Relaxed structures: Tl(0001) on YAlO3(001) (orthorhombic perovskite structure)

The metal film is strained to fit the substrate, and the learned potential PET-MAD placed it. DFT then relaxed the substrate's upper half and the film's two nearest planes, with the rest of the film rigid.

The strained film alone (44 Tl atoms), relaxed in r2SCAN+rVV10:
44
Lattice="5.3105 7.3621 0 -10.6209 7.3621 0 0 0 31.544" pbc="T T F"
Tl -0.113 0.683 17.639
Tl -2.517 3.365 17.625
Tl 0.869 4.02 17.63
Tl -4.927 6.036 17.63
Tl -1.545 6.71 17.626
Tl 1.823 7.376 17.625
Tl -7.346 8.711 17.638
Tl -3.971 9.376 17.625
Tl -0.583 10.051 17.634
Tl -6.376 12.059 17.624
Tl -2.999 12.726 17.653
Tl -1.94 1.39 20.296
Tl 1.433 2.061 20.306
Tl -4.356 4.068 20.3
Tl -0.978 4.741 20.298
Tl 2.407 5.41 20.296
Tl -6.766 6.751 20.302
Tl -3.39 7.419 20.301
Tl -0.014 8.086 20.303
Tl -5.806 10.101 20.299
Tl -2.43 10.766 20.296
Tl -4.838 13.44 20.304
Tl -0.033 0.667 22.866
Tl -2.447 3.344 22.866
Tl 0.933 4.013 22.866
Tl -4.86 6.021 22.866
Tl -1.481 6.69 22.866
Tl 1.898 7.36 22.866
Tl -7.274 8.698 22.866
Tl -3.895 9.367 22.866
Tl -0.515 10.037 22.866
Tl -6.309 12.045 22.866
Tl -2.929 12.714 22.866
Tl 1.416 2.005 25.624
Tl -4.378 4.013 25.624
Tl -0.998 4.683 25.624
Tl 2.381 5.352 25.624
Tl -6.792 6.69 25.624
Tl -3.412 7.36 25.624
Tl -0.033 8.029 25.624
Tl 3.347 8.698 25.624
Tl -5.826 10.037 25.624
Tl -2.447 10.706 25.624
Tl -4.86 13.383 25.624

The substrate's slab alone (24 Al, 72 O and 24 Y atoms), relaxed in r2SCAN+rVV10:
120
Lattice="5.3105 7.3621 0 -10.6209 7.3621 0 0 0 31.544" pbc="T T F"
O -0.938 3.552 5.5
O -6.248 7.49 5.5
O -0.938 7.49 5.5
O 4.372 7.49 5.5
O -6.248 10.914 5.5
O -0.938 10.914 5.5
O -7.957 5.521 6.019
O -2.647 5.521 6.019
O 2.663 5.521 6.019
Y 0.112 1.84 6.329
Y -5.517 5.521 6.279
Y -0.207 5.521 6.279
Y -5.199 9.202 6.329
Y 0.112 9.202 6.329
Y -5.517 12.883 6.279
Al -2.49 3.731 6.464
Al -7.8 7.311 6.464
Al -2.489 7.311 6.464
Al 2.821 7.311 6.464
O -8.163 9.202 6.543
O -2.853 9.202 6.543
O 2.458 9.202 6.543
Al -7.8 11.093 6.464
Al -2.49 11.093 6.464
O -4.17 3.955 7.418
O 1.14 3.955 7.418
O -9.481 7.088 7.418
O -4.17 7.088 7.418
O 1.14 7.088 7.418
O -4.17 11.317 7.418
O -1.567 3.965 8.01
O -6.878 7.078 8.011
O -1.567 7.078 8.011
O 3.743 7.078 8.011
O -6.877 11.327 8.01
O -1.567 11.327 8.01
O -0.134 1.84 8.546
O -5.444 9.202 8.546
O -0.134 9.202 8.546
Y -2.941 5.521 8.914
Y 2.369 5.521 8.914
Y -2.941 12.883 8.914
Y -2.412 1.84 9.026
Al -5.295 3.682 8.976
Al 0.015 3.682 8.976
Al -10.606 7.361 8.976
Al -5.296 7.361 8.976
Al 0.015 7.361 8.976
Y -7.722 9.202 9.026
Y -2.412 9.202 9.026
Al -5.296 11.044 8.976
O -5.172 5.521 9.398
O 0.138 5.521 9.398
O -5.172 12.883 9.398
O -3.753 3.358 10.051
O 1.557 3.358 10.051
O -9.064 7.685 10.051
O -3.753 7.685 10.051
O 1.557 7.685 10.051
O -3.753 10.72 10.051
O -1.096 3.339 10.522
O -6.406 7.704 10.522
O -1.096 7.704 10.522
O 4.215 7.704 10.522
O -6.406 10.701 10.522
O -1.096 10.701 10.522
O -7.821 5.522 11.151
O -2.511 5.522 11.151
O 2.8 5.522 11.151
Y 0.245 1.84 11.54
Y -5.065 9.203 11.54
Y 0.246 9.203 11.54
Al -2.639 3.68 11.582
Y -5.594 5.522 11.642
Y -0.284 5.522 11.642
Al -7.949 7.363 11.582
Al -2.639 7.363 11.582
Al 2.671 7.363 11.582
Al -7.949 11.042 11.582
Al -2.639 11.042 11.582
Y -5.594 12.884 11.642
O -8.108 9.203 12.019
O -2.797 9.203 12.019
O 2.513 9.203 12.019
O -4.219 3.972 12.549
O 1.092 3.972 12.549
O -9.529 7.072 12.549
O -4.219 7.072 12.549
O 1.092 7.072 12.549
O -4.219 11.334 12.549
O -1.513 3.957 13.14
O -6.823 7.087 13.14
O -1.513 7.087 13.14
O 3.798 7.087 13.14
O -6.823 11.319 13.14
O -1.513 11.319 13.14
O -0.195 1.841 14.016
O -5.506 9.203 14.016
O -0.195 9.203 14.016
Al -5.142 3.734 14.095
Al 0.168 3.734 14.095
Al -10.452 7.309 14.095
Al -5.142 7.309 14.095
Al 0.168 7.309 14.095
Al -5.142 11.096 14.095
Y -2.541 1.841 14.232
Y -7.851 9.203 14.232
Y -2.541 9.203 14.232
Y -2.857 5.522 14.279
Y 2.454 5.522 14.279
Y -2.857 12.884 14.279
O -5.304 5.522 14.544
O 0.006 5.522 14.544
O -5.304 12.884 14.544
O -3.591 3.554 15.058
O 1.72 3.554 15.058
O -8.901 7.49 15.058
O -3.591 7.49 15.058
O 1.72 7.49 15.058
O -3.591 10.916 15.058

The strained film alone (44 Tl atoms), relaxed in r2SCAN+rVV10:
44
Lattice="5.3105 7.3621 0 -10.6209 7.3621 0 0 0 31.544" pbc="T T F"
Tl -0.033 0.662 17.595
Tl -2.447 3.339 17.595
Tl 0.933 4.009 17.595
Tl -4.86 6.016 17.595
Tl -1.481 6.686 17.595
Tl 1.898 7.355 17.595
Tl -7.274 8.694 17.595
Tl -3.895 9.363 17.595
Tl -0.515 10.032 17.595
Tl -6.309 12.04 17.595
Tl -2.929 12.709 17.595
Tl -1.914 1.335 20.278
Tl -4.328 4.012 20.278
Tl -0.948 4.681 20.278
Tl 2.431 5.35 20.278
Tl -6.742 6.689 20.278
Tl -3.362 7.358 20.278
Tl 0.017 8.027 20.278
Tl -9.156 9.366 20.278
Tl -5.776 10.035 20.278
Tl -2.397 10.704 20.278
Tl -4.811 13.382 20.278
Tl -0.001 0.633 22.85
Tl -2.415 3.311 22.85
Tl 0.964 3.98 22.85
Tl -4.829 5.988 22.85
Tl -1.449 6.657 22.85
Tl 1.93 7.326 22.85
Tl -7.243 8.665 22.85
Tl -3.863 9.334 22.85
Tl -0.484 10.003 22.85
Tl -6.277 12.011 22.85
Tl -2.898 12.681 22.85
Tl -4.346 3.98 25.609
Tl -0.967 4.649 25.609
Tl 2.413 5.318 25.609
Tl -6.76 6.657 25.609
Tl -3.381 7.326 25.609
Tl -0.001 7.996 25.609
Tl 3.378 8.665 25.609
Tl -9.174 9.334 25.609
Tl -5.794 10.003 25.609
Tl -2.415 10.673 25.609
Tl -4.829 13.35 25.609
